Relaxed point defects in Sr9Bi2Te6 (Cmc21)

Each is one defect in a periodic cell, named by the atoms that it adds and removes. Nearby atoms may have rearranged, and its site needn't be the most stable one. Unless it was free, the lattice is the bulk crystal's, which may come from another functional.

One Te vacancy (Bi12Sr54Te35), relaxed in r2SCAN+rVV10:
101
Lattice="-7.0917 -7.8588 0 7.0917 -7.8588 0 0 0 35.3366" pbc="T T T"
Te -4.729 -8.023 0.023
Te 0 -8.028 0.011
Te 4.729 -8.023 0.023
Sr -2.363 -10.189 0.983
Sr 2.363 -10.189 0.983
Sr 0 -2.294 1.044
Te 0 -12.323 1.959
Te -2.357 -4.442 1.978
Te 2.357 -4.442 1.978
Sr -4.731 -6.563 3.086
Sr 0 -6.57 3.082
Sr 4.731 -6.563 3.086
Te -2.377 -8.785 3.973
Te 2.377 -8.785 3.973
Sr 0 -10.955 4.977
Sr -2.344 -3.078 5.005
Sr 2.344 -3.078 5.005
Bi -2.354 -12.985 6.149
Bi 2.354 -12.985 6.149
Bi 0 -5.132 6.148
Sr 0 -15.263 6.734
Sr -2.373 -7.311 6.857
Sr 2.373 -7.311 6.857
Sr -2.354 -11.127 8.799
Sr 2.354 -11.127 8.799
Sr 0 -3.239 8.77
Bi -4.714 -8.845 9.104
Bi 0 -8.837 9.095
Bi 4.714 -8.845 9.104
Sr 0 -14.889 10.724
Sr -2.36 -7.035 10.772
Sr 2.36 -7.035 10.772
Te -2.362 -12.693 11.643
Te 2.362 -12.693 11.643
Te 0 -4.824 11.628
Sr 0 -10.491 12.55
Sr -2.364 -2.623 12.535
Sr 2.364 -2.623 12.535
Te 0 -0.541 13.646
Te -2.361 -8.407 13.669
Te 2.361 -8.407 13.669
Sr -4.729 -6.238 14.691
Sr 0 -6.231 14.689
Sr 4.729 -6.238 14.691
Te 0 -11.943 15.585
Te -2.365 -4.081 15.577
Te 2.365 -4.081 15.577
Sr -2.364 -9.828 16.672
Sr 2.364 -9.828 16.672
Sr 0 -1.966 16.661
Te -4.728 -7.691 17.664
Te 0 -7.689 17.663
Te 4.728 -7.691 17.664
Sr 0 -13.392 18.64
Sr -2.364 -5.531 18.637
Sr 2.364 -5.531 18.637
Te -2.364 -11.261 19.614
Te 2.364 -11.261 19.614
Te 0 -3.399 19.608
Sr -4.728 -9.155 20.74
Sr 0 -9.154 20.74
Sr 4.728 -9.155 20.74
Te 0 -14.798 21.645
Te -2.364 -6.939 21.643
Te 2.364 -6.939 21.643
Sr -2.364 -12.615 22.631
Sr 2.364 -12.615 22.631
Sr 0 -4.755 22.627
Bi 0 -10.606 23.831
Bi -2.364 -2.748 23.833
Bi 2.364 -2.748 23.833
Sr -2.363 -8.417 24.528
Sr 2.363 -8.417 24.528
Sr 0 -0.559 24.528
Sr 0 -12.461 26.477
Sr -2.362 -4.603 26.48
Sr 2.362 -4.603 26.48
Bi -4.727 -6.883 26.792
Bi 0 -6.884 26.794
Bi 4.727 -6.883 26.792
Sr -2.363 -8.682 28.459
Sr 2.363 -8.682 28.459
Sr 0 -0.827 28.454
Te 0 -10.889 29.328
Te -2.363 -3.029 29.333
Te 2.363 -3.029 29.333
Sr -2.364 -13.093 30.228
Sr 2.364 -13.093 30.228
Sr 0 -5.224 30.25
Te 0 -15.171 31.353
Te -2.363 -7.308 31.361
Te 2.363 -7.308 31.361
Sr -4.729 -9.479 32.385
Sr 0 -9.482 32.378
Sr 4.729 -9.479 32.385
Te -2.365 -11.636 33.267
Te 2.365 -11.636 33.267
Te 0 -3.757 33.303
Sr 0 -13.747 34.353
Sr -2.36 -5.881 34.367
Sr 2.36 -5.881 34.367
